Relaxed structures: amorphous Ge30P10Se60

A learned potential made each cell by melting and quenching, and DFT then relaxed it at 0 K.

A cell of the glass, with its volume free (Ge30P10Se60), relaxed in r2SCAN+rVV10:
100
Lattice="14.2884 0 0 0 14.2884 0 0 0 14.2884" pbc="T T T"
P 3.149 11.145 0.307
Se 10.106 11.429 0.322
P 10.371 7.257 0.386
Se 10.029 3.681 0.703
P 4.219 3.86 0.791
P 12.309 3.889 0.804
Ge 8.366 9.951 0.976
Ge 5.899 2.268 1.243
Se 11.789 0.43 1.418
Se 8.221 0.048 1.467
Ge 12.012 6.067 1.635
Se 6.558 6.626 1.749
Se 14.024 7.397 1.665
Se 4.937 0.189 1.977
Se 1.13 14.222 2.015
Se 9.772 8.477 2.211
Ge 1.857 11.948 2.168
Ge 9.365 1.993 2.279
Se 6.567 10.656 2.4
Se 2.788 3.454 2.46
Se 3.201 8.223 2.523
Se 14.068 10.921 2.713
Ge 5.591 8.501 2.848
Ge 2.994 1.098 2.934
Se 7.325 3.099 2.984
Ge 12.761 0.651 3.609
Se 3.519 11.703 3.879
Se 11.61 5.894 3.991
Ge 13.65 7.055 3.966
Se 14.171 2.57 4.142
Se 10.996 11.394 4.123
Se 10.611 1.654 4.282
Ge 13.139 12.491 4.261
Se 1.183 5.652 4.637
Ge 2.673 7.542 4.75
Se 6.004 8.363 5.177
Se 3.174 0.705 5.271
Se 7.822 13.406 5.302
Se 13.573 8.747 5.636
Se 4.603 6.545 5.703
Ge 2.121 11.08 5.682
Ge 1.34 2.017 5.996
Se 8.768 5.118 6.015
Ge 9.653 12.04 5.98
Se 0.318 12.568 6.136
P 1.454 8.903 6.277
Se 8.644 10.071 6.894
Se 6.163 2.175 7.079
Se 2.459 3.794 7.093
Se 12.945 4.641 7.188
Ge 7.666 0.34 7.331
Ge 0.887 5.73 7.267
Se 3.766 11.543 7.369
Ge 8.122 3.426 7.566
Se 11.128 12.939 7.58
Se 0.037 0.969 7.691
Se 9.616 1.585 7.847
P 12.242 10.929 7.796
P 8.685 6.521 7.874
P 10.813 7.246 8.252
Ge 10.415 9.612 8.411
Ge 13.66 3.011 8.681
Se 7.152 12.988 8.981
P 8.687 4.84 9.334
Ge 2.982 10.659 9.425
Se 2.602 8.314 9.63
Se 6.489 7.77 9.806
Se 1.149 12.171 9.992
Ge 12.583 11.524 10.139
Se 11.891 2.395 10.161
Se 0.959 3.833 10.288
Se 4.871 4.304 10.375
Se 10.897 6.562 10.432
Ge 6.85 5.554 10.601
Se 13.575 9.275 10.596
Se 4.874 0.543 10.672
Se 9.956 10.357 10.703
P 7.11 0.093 10.797
Se 4.797 10.823 10.942
Ge 4.552 8.45 10.994
Ge 11.478 8.644 11.406
Ge 13.528 3.062 11.727
Ge 5.056 2.526 11.991
Se 10.606 0.313 12.352
Ge 1.146 11.871 12.375
Se 7.281 12.694 12.37
Se 7.741 5.509 12.79
Se 0.208 1.247 12.9
Se 12.753 4.849 13.081
Se 4.191 7.347 13.072
Se 7.6 9.219 13.155
Se 2.979 13.029 13.317
Se 6.95 2.113 13.373
Se 3.175 2.674 13.419
Se 1.745 9.799 13.356
Se 13.336 11.999 13.479
Ge 12.654 14.248 13.558
Se 11.997 8.529 13.703
Ge 9.102 13.393 13.749
Ge 6.457 7.231 13.757

A cell of the glass, with its volume free (Ge30P10Se60), relaxed in r2SCAN+rVV10:
100
Lattice="14.3054 0 0 0 14.3054 0 0 0 14.3054" pbc="T T T"
Se 4.721 12.573 0.876
P 11.903 1.239 1.028
Ge 6.178 10.658 1
Se 10.24 2.729 1.141
Se 4.351 6.504 1.124
Se 2.158 9.979 1.074
Se 8.338 11.714 1.095
Ge 2.236 7.587 1.18
Se 8.684 7.687 1.457
Ge 11.623 4.71 1.637
P 11.418 13.471 1.803
P 6.026 14.258 1.769
Se 13.883 3.886 1.869
Se 4.186 1.182 2.223
P 13.454 1.805 2.449
Ge 10.957 7.927 2.419
P 13.556 12.902 2.382
Ge 2.676 13.501 2.732
Se 12.951 10.749 2.845
Se 6.951 4.23 2.956
Se 0.956 7.306 3.155
Se 6.161 9.85 3.262
Ge 7.618 11.73 3.367
Se 2.787 3.861 3.478
Se 10.922 5.696 3.608
Se 8.531 0.678 3.847
P 6.568 13.765 3.945
Se 12.142 1.578 4.306
Ge 4.982 4.306 4.263
Se 1.38 0.981 4.38
Ge 2.32 5.939 4.542
Ge 13.602 13.965 4.539
Ge 10.067 8.918 4.571
Ge 7.622 2.724 4.706
Se 3.863 12.456 4.668
Se 9.594 11.41 4.769
Se 4.572 6.56 4.986
Ge 13.332 10.532 5.207
Se 1.292 9.837 5.364
Se 5.566 2.639 5.875
Se 9.348 3.473 6.131
Se 8.266 8.276 6.087
Se 11.935 8.854 6.12
P 2.183 12.889 6.117
Se 12.798 12.595 6.283
P 2.347 0.767 6.458
Se 0.935 5.815 6.477
Ge 8.532 10.492 6.847
Se 6.49 11.533 7.217
Ge 8.136 5.013 7.551
Se 12.189 4.525 7.747
Ge 1.801 10.06 7.662
Se 0.517 0.94 7.751
Se 4.228 4.899 8.149
Se 3.531 8.5 8.115
Se 2.945 12.105 8.111
Se 11.014 0.939 8.207
Ge 2.382 6.43 8.277
Se 10.294 10.821 8.421
Se 6.94 0.579 8.639
P 10.328 5.195 8.841
Se 14.099 9.749 8.856
Ge 1.563 2.694 9.149
Se 10.741 7.347 9.249
Ge 7.072 12.603 9.291
Ge 12.081 2.744 9.382
Se 7.246 3.887 9.911
Se 7.156 8.989 10.081
P 9.233 11.96 10.062
Ge 10.502 13.923 10.11
Se 0.955 6.301 10.184
Se 2.921 0.914 10.3
Ge 4.891 4.383 10.354
Se 12.671 12.971 10.603
Ge 7.414 1.563 10.72
Se 13.929 2.538 10.748
Se 10.48 3.922 10.709
Ge 0.812 8.659 10.695
Ge 9.007 7.858 10.88
Se 5.553 12.134 10.962
Se 2.821 9.705 11.402
Ge 4.093 2.414 11.602
Se 4.762 6.324 11.687
Se 9.422 0.869 11.843
Ge 7.27 10.625 12.065
Se 8.445 6.013 12.285
Se 10.262 9.136 12.453
Se 13.704 9.288 12.534
Se 6.025 1.463 12.614
Ge 13.133 13.286 12.874
Ge 1.388 10.42 13.171
Se 1.129 12.819 13.245
Se 12.877 1.356 13.315
Se 2.793 3.237 13.4
Ge 3.402 5.518 13.455
Se 5.708 9.271 13.539
Se 1.254 6.506 13.635
Ge 9.785 7.218 13.796
Se 11.928 6.151 14.091
Se 11.369 12.309 14.163

A cell of the glass, with its volume free (Ge30P10Se60), relaxed in r2SCAN+rVV10:
100
Lattice="14.3599 0 0 0 14.3599 0 0 0 14.3599" pbc="T T T"
Se 6.628 5.81 0.024
Se 2.457 0.935 0.09
Ge 4.675 7.365 0.42
Se 7.049 13.827 0.511
Se 10.262 4.872 0.552
Se 0.486 7.041 0.804
Se 9.568 8.458 0.808
Se 13.919 3.063 0.92
Se 6.13 9.427 0.971
P 12.781 7.867 1.102
Se 13.322 11.027 1.053
Ge 8.5 6.445 1.213
Ge 13.128 13.307 1.614
Se 3.397 12.203 1.73
P 10.417 1.195 1.948
Se 7.135 2.984 1.941
Ge 0.376 5.01 2.028
Ge 8.082 0.806 2.179
Ge 4.702 10.389 2.509
Se 2.65 4.566 2.669
Se 0.676 13.882 2.934
P 1.511 11.77 2.995
Se 11.153 13.685 2.968
Se 2.977 8.716 3.186
Ge 12.512 7.479 3.379
Se 10.589 2.684 3.728
Ge 8.457 3.711 3.747
Se 8.36 6.166 3.704
P 4.441 6.98 3.739
Se 13.369 5.349 3.957
Se 4.138 1.304 4.087
Se 7.465 14.033 4.172
Se 0.63 2.532 4.522
P 2.654 5.874 4.522
Ge 10.345 7.576 4.626
Se 13.481 9.306 4.645
Se 5.683 11.091 4.607
Se 9.315 9.695 4.834
Se 2 11.889 5.228
Ge 6.184 1.356 5.259
Ge 2.643 9.595 5.491
Ge 2.745 2.516 5.574
Se 5.531 7.603 5.676
Se 7.266 3.42 5.756
Se 3.709 4.625 6.131
P 4.886 9.708 6.17
Ge 0.544 8.621 6.441
Ge 14.294 1.574 6.584
Se 13.247 13.812 6.631
Se 9.59 0.197 6.66
Se 10.638 7.106 6.939
Se 0.27 6.389 7.237
Ge 9.607 9.274 7.193
Se 5.785 0.631 7.459
Se 12.549 2.909 7.493
Se 2.091 1.471 7.593
Ge 11.6 0.726 7.787
Se 10.767 11.148 8.081
Se 0.079 10.207 8.174
Ge 8.001 0.792 8.33
Se 7.495 9.1 8.27
Se 3.365 8.225 8.741
Se 3.839 11.868 8.65
Ge 1.646 6.623 9.163
Ge 2.21 10.212 9.226
Se 8.886 2.791 9.28
Se 3.01 4.803 9.794
Se 11.774 0.064 10.045
Se 7.452 13.51 9.979
Se 11.448 4.831 10.295
Se 7.974 5.767 10.295
Ge 8.302 8.145 10.313
Se 10.659 8.335 10.4
Ge 10.514 10.724 10.484
Se 2.79 0.483 10.696
Ge 9.981 1.383 10.889
Ge 3.364 12.553 10.874
Se 0.606 7.006 11.281
Se 12.745 11.145 11.326
Se 0.046 2.685 11.513
Se 1.881 10.81 11.49
P 9.794 5.624 11.635
P 8.667 14.021 11.806
Ge 2.734 5.981 11.873
Ge 8.542 11.388 12.05
Se 7.258 9.249 12.079
Ge 12.789 4.373 12.345
Se 4.448 7.522 12.267
Se 5.864 2.129 12.642
Ge 4.042 0.572 12.706
Se 4.867 12.703 12.719
Se 10.894 2.465 12.885
P 9.182 3.97 13.049
P 7.691 0.965 13.291
Ge 1.225 2.779 13.543
Ge 12.135 11.886 13.476
Se 2.951 4.42 13.642
Ge 11.249 7.102 13.789
Se 12.863 14.192 13.795
Se 9.941 11.39 14.082

A cell of the glass, with its volume free (Ge30P10Se60), relaxed in r2SCAN+rVV10:
100
Lattice="14.3804 0 0 0 14.3804 0 0 0 14.3804" pbc="T T T"
Se 9.551 8.571 0.048
Ge 5.613 6.215 0.439
Se 3.14 1.189 0.546
Se 7.68 5.078 0.502
Se 6.45 13.793 0.5
Ge 8.767 13.977 0.641
Se 9.59 1.809 0.786
Se 3.558 5.062 0.867
Se 0.237 3.244 1.226
P 0.986 1.1 1.25
Ge 12.962 6.533 1.444
Se 5.537 8.358 1.42
Se 12.98 8.903 1.396
Ge 9.101 6.724 1.488
Se 4.57 11.555 1.804
Ge 4.052 2.998 1.917
Se 10.974 5.373 2.081
Se 8.314 10.84 2.193
Se 0.903 12.11 2.235
Se 6.237 2.568 2.53
Se 11.621 12.15 2.516
Ge 5.311 0.233 2.58
P 9.54 12.723 2.577
Se 2.262 8.644 3.202
Ge 2.744 10.927 3.188
Se 14.347 6.183 3.368
Ge 14.276 8.601 3.404
Ge 6.335 11.387 3.407
P 1.327 1.225 3.452
Se 11.976 2.176 3.579
Se 8.483 7.383 3.699
Ge 6.144 7.815 3.66
Ge 11.07 9.938 3.885
Se 2.756 2.818 4.003
Ge 1.238 13.323 4.25
Se 4.675 6.175 4.496
Se 8.693 3.614 4.564
Se 6.657 13.41 4.674
Ge 13.811 1.569 4.901
Ge 9.08 12.979 4.901
Se 5.79 9.757 5.016
Se 13.303 9.811 5.116
Se 2.947 12.088 5.278
Ge 10.378 2.302 5.352
Se 13.784 13.688 5.665
Ge 12.84 4.885 5.839
Se 9.688 10.953 5.834
Se 10.069 0.149 6.35
Se 0.151 3.099 6.481
Se 10.414 7.065 6.464
Se 5.515 2.467 6.727
Ge 4.641 6.379 6.917
Ge 9.251 4.842 6.961
Se 2.691 4.888 6.982
Se 11.232 3.333 7.37
P 6.922 5.888 7.402
Se 14.082 6.305 7.522
Se 4.003 8.668 7.502
Ge 12.105 7.354 8.13
Ge 3.778 3.2 8.225
Se 7.258 2.196 8.279
Ge 8.142 7.894 8.279
Se 12.199 9.712 8.46
Se 2.565 1.246 8.757
Se 1.317 10.945 8.821
Ge 6.763 4.357 9.168
P 9.43 5.997 9.25
P 4.173 8.323 9.738
Se 8.07 12.575 9.711
Se 13.107 1.643 9.826
Se 4.558 12.231 9.911
P 6.342 8.772 10.049
Ge 14.018 9.716 9.953
Se 4.647 4.161 10.202
Se 11.415 6.401 10.228
Ge 3.111 10.4 10.276
Se 11.701 12.535 10.299
Ge 0.995 1.607 10.498
Ge 6.482 11.089 10.676
Se 0.685 7.729 10.751
Se 8.312 4.865 10.882
Se 9.481 9.526 11.194
Se 9.454 1.197 11.292
Ge 9.663 13.225 11.35
Ge 13.123 14.158 11.279
Se 1.076 13.804 11.484
Se 1.436 3.498 11.896
P 6.645 8.396 12.231
Se 13.474 10.437 12.157
P 8.932 7.799 12.368
Se 5.008 6.88 12.585
Se 2.688 10.238 12.604
P 0.783 8.974 12.715
Se 11.663 3.85 12.757
Se 6.348 10.503 13.023
Ge 10.847 1.686 13.159
Ge 13.948 3.811 13.373
Se 9.557 12.276 13.501
Se 12.623 0.212 13.563
Se 14.079 6.156 13.744

A cell of the glass, with its volume free (Ge30P10Se60), relaxed in r2SCAN+rVV10:
100
Lattice="14.2238 0 0 0 14.2238 0 0 0 14.2238" pbc="T T T"
Ge 4.779 3.17 0.633
Se 3.953 12.402 0.709
Se 8.114 13.302 0.83
Se 0.199 11.227 0.876
Se 2.443 2.112 0.979
Ge 12.072 11.362 1.159
Se 8.527 2.968 1.259
Ge 12.532 7.612 1.637
Se 4.673 8.533 1.578
Se 10.989 9.39 1.908
Ge 13.668 2.175 2.118
Ge 4.463 10.775 2.382
Se 6.85 6.091 2.527
Se 11.092 5.943 2.593
Se 11.305 13.144 2.553
Se 0.449 7.79 2.733
Se 0.74 0.069 3.035
Ge 0.664 10.174 2.953
Se 5.22 2.531 3.221
Ge 4.15 0.258 3.308
Ge 7.597 2.289 3.334
Se 0.445 4.231 3.279
P 6.015 8.023 3.365
Se 6.548 11.183 3.436
Se 11.619 2.3 3.615
Ge 12.494 4.387 4.038
Se 2.704 10.85 3.989
Ge 13.219 13.137 4.015
Se 8.348 0.201 4.076
Ge 6.195 13.38 4.396
Se 13.383 10.838 4.644
Ge 7.511 5.66 4.794
Ge 11.069 7.412 4.859
Se 8.63 3.623 5.016
P 4.438 7.365 4.964
Se 2.886 0.948 5.333
Se 8.669 7.47 5.696
Se 5.325 5.484 5.8
Se 13.109 0.119 6.073
Se 11.924 5.369 6.092
Se 10.129 11.807 6.157
Se 5.125 9.107 6.375
P 4.488 1.822 6.733
Se 6.501 12.737 6.713
Se 1.286 9.832 7.125
Se 0.845 6.054 7.427
Ge 11.562 13.23 7.42
Se 2.602 12.832 7.488
Se 11.873 8.237 7.678
Ge 4.753 13.921 7.705
Ge 3.281 8.747 7.783
Se 2.795 2.668 7.996
Se 9.095 10.797 8.012
P 2.935 6.416 8.14
Ge 14.183 8.168 8.13
P 12.017 2.296 8.529
Se 10.347 0.72 8.619
Ge 11.138 10.104 8.997
Se 9.002 4.01 9.095
Se 6.753 6.904 9.116
Se 12.671 11.881 9.073
Ge 3.227 12.148 9.635
Se 13.699 1.588 9.908
Ge 9.136 6.47 9.872
P 10.922 3.55 10.011
Se 3.975 9.713 9.957
Se 5.152 13.423 10.055
Ge 3.434 2.883 10.285
Se 12.223 5.327 10.445
P 3.034 6.196 10.4
P 1.725 4.466 10.538
Se 0.126 8.226 10.514
Ge 5.412 5.803 10.645
Se 5.684 3.445 10.748
Se 10.706 8.967 11.015
Ge 1.823 9.721 11.188
Se 1.45 12.038 11.228
Se 8.3 12.072 11.188
P 12.451 0.486 11.516
Se 2.679 1.017 11.504
Se 8.615 1.651 11.938
Ge 10.9 2.231 12.042
Se 8.999 6.096 12.428
Ge 9.798 10.672 12.385
P 0.854 4.465 12.564
Ge 11.271 5.632 12.697
Ge 3.246 7.002 12.703
Se 5.593 7.012 12.732
Ge 1.352 2.16 13.11
Se 4.943 11.438 13.052
Se 11.579 12.051 13.165
Ge 7.27 11.89 13.347
Se 13.797 0.53 13.353
Se 2.148 8.978 13.395
Se 5.435 1.131 13.641
Se 12.941 7.16 13.558
Se 11.696 3.579 13.819
Se 2.485 5.177 14.004
Se 8.291 9.819 13.986
Ge 7.716 1.224 14.097

A cell of the glass, with its volume free (Ge30P10Se60), relaxed in r2SCAN+rVV10:
100
Lattice="14.3503 0 0 0 14.3503 0 0 0 14.3503" pbc="T T T"
P 11.53 3.308 0.09
Se 13.279 4.952 0.069
Se 8.543 10.289 0.612
Se 4.98 2.406 0.736
Se 5.476 7.958 0.734
Ge 8.707 14.288 0.977
Se 6.435 13.356 1.064
Ge 2.114 9.961 1.19
Se 14.16 10.569 1.175
Ge 2.401 13.628 2.014
Se 1.767 7.814 2.259
Ge 6.888 9.232 2.381
Se 3.481 11.349 2.45
Se 8.514 7.336 2.57
Se 8.239 3.697 2.854
Ge 14.134 8.942 2.92
Se 2.032 3.946 2.967
Se 12.026 7.863 2.995
Se 9.723 0.29 3.082
Se 0.042 13.491 3.165
Se 4.938 6.253 3.327
Ge 7.252 5.694 3.662
Se 4.065 0.177 3.755
Se 10.905 11.339 4.542
Ge 3.309 5.084 4.633
Ge 1.54 2.479 4.786
Se 7.153 12.22 4.911
Ge 11.876 9.194 4.965
Ge 8.289 14.288 4.994
Ge 0.915 0.049 5.057
Ge 8.316 3.202 5.184
Se 14.182 9.688 5.205
Se 6.646 1.525 5.486
Ge 3.1 13.526 5.667
P 10.547 2.472 5.765
Ge 8.973 10.974 5.805
Se 2.318 6.889 5.941
P 8.54 8.658 5.879
Se 14.212 3.636 6.045
Se 7.548 5.298 5.997
Se 3.56 3.21 6.133
Se 3.856 11.43 6.336
Se 10.046 0.376 6.586
Se 10.643 8.125 6.701
Se 13.926 0.432 7.02
Se 10.934 3.675 7.679
Se 7.216 8.584 7.691
Se 3.343 0.464 7.782
Ge 1.551 3.323 7.828
P 1.791 5.78 7.831
P 0.027 12.666 7.784
Se 9.129 11.641 8.121
Ge 5.118 12.682 8.139
Se 14.016 6.496 8.221
P 8.804 3.439 8.482
P 7.077 10.789 8.467
Se 4.857 5.862 8.694
Se 13.075 9.434 9.168
Se 12.578 12.957 9.165
Ge 1.912 13.36 9.161
Se 2.796 8.763 9.266
Se 8.364 5.517 9.448
P 2.873 6.48 9.626
Se 3.586 11.95 10.012
Se 6.604 2.388 10.319
Se 9.44 0.467 10.44
Ge 6.275 4.764 10.36
Ge 0.726 9.184 10.415
P 8.897 2.685 10.547
Ge 13.82 5.966 10.552
P 12.637 11.198 10.594
Se 0.758 0.392 10.769
Se 11.483 5.815 10.801
Ge 7.459 10.345 10.753
Se 0.382 3.81 10.866
Se 9.567 9.482 11.181
Se 3.681 2.53 11.449
Se 5.773 8.814 11.391
Se 0.411 11.251 11.518
Se 7.204 12.461 11.83
Se 0.504 7.461 12.046
Se 11.934 2.317 12.408
Ge 2.306 0.852 12.467
Se 6 5.453 12.599
Ge 10.134 0.803 12.698
Ge 11.568 6.31 13.118
Ge 0.855 3.935 13.211
Se 2.751 9.849 13.242
Ge 4.38 3.816 13.337
Ge 8.979 8.293 13.266
Ge 5.595 0.633 13.374
Se 3.541 13.479 13.357
Ge 5.081 9.623 13.53
Se 11.52 8.519 13.691
Se 2.614 5.346 13.896
Ge 6.726 11.461 13.904
Se 8.52 1.948 14.043
Se 10.39 13.197 14.023
Se 0.975 1.816 14.226
Se 9.945 4.95 14.174
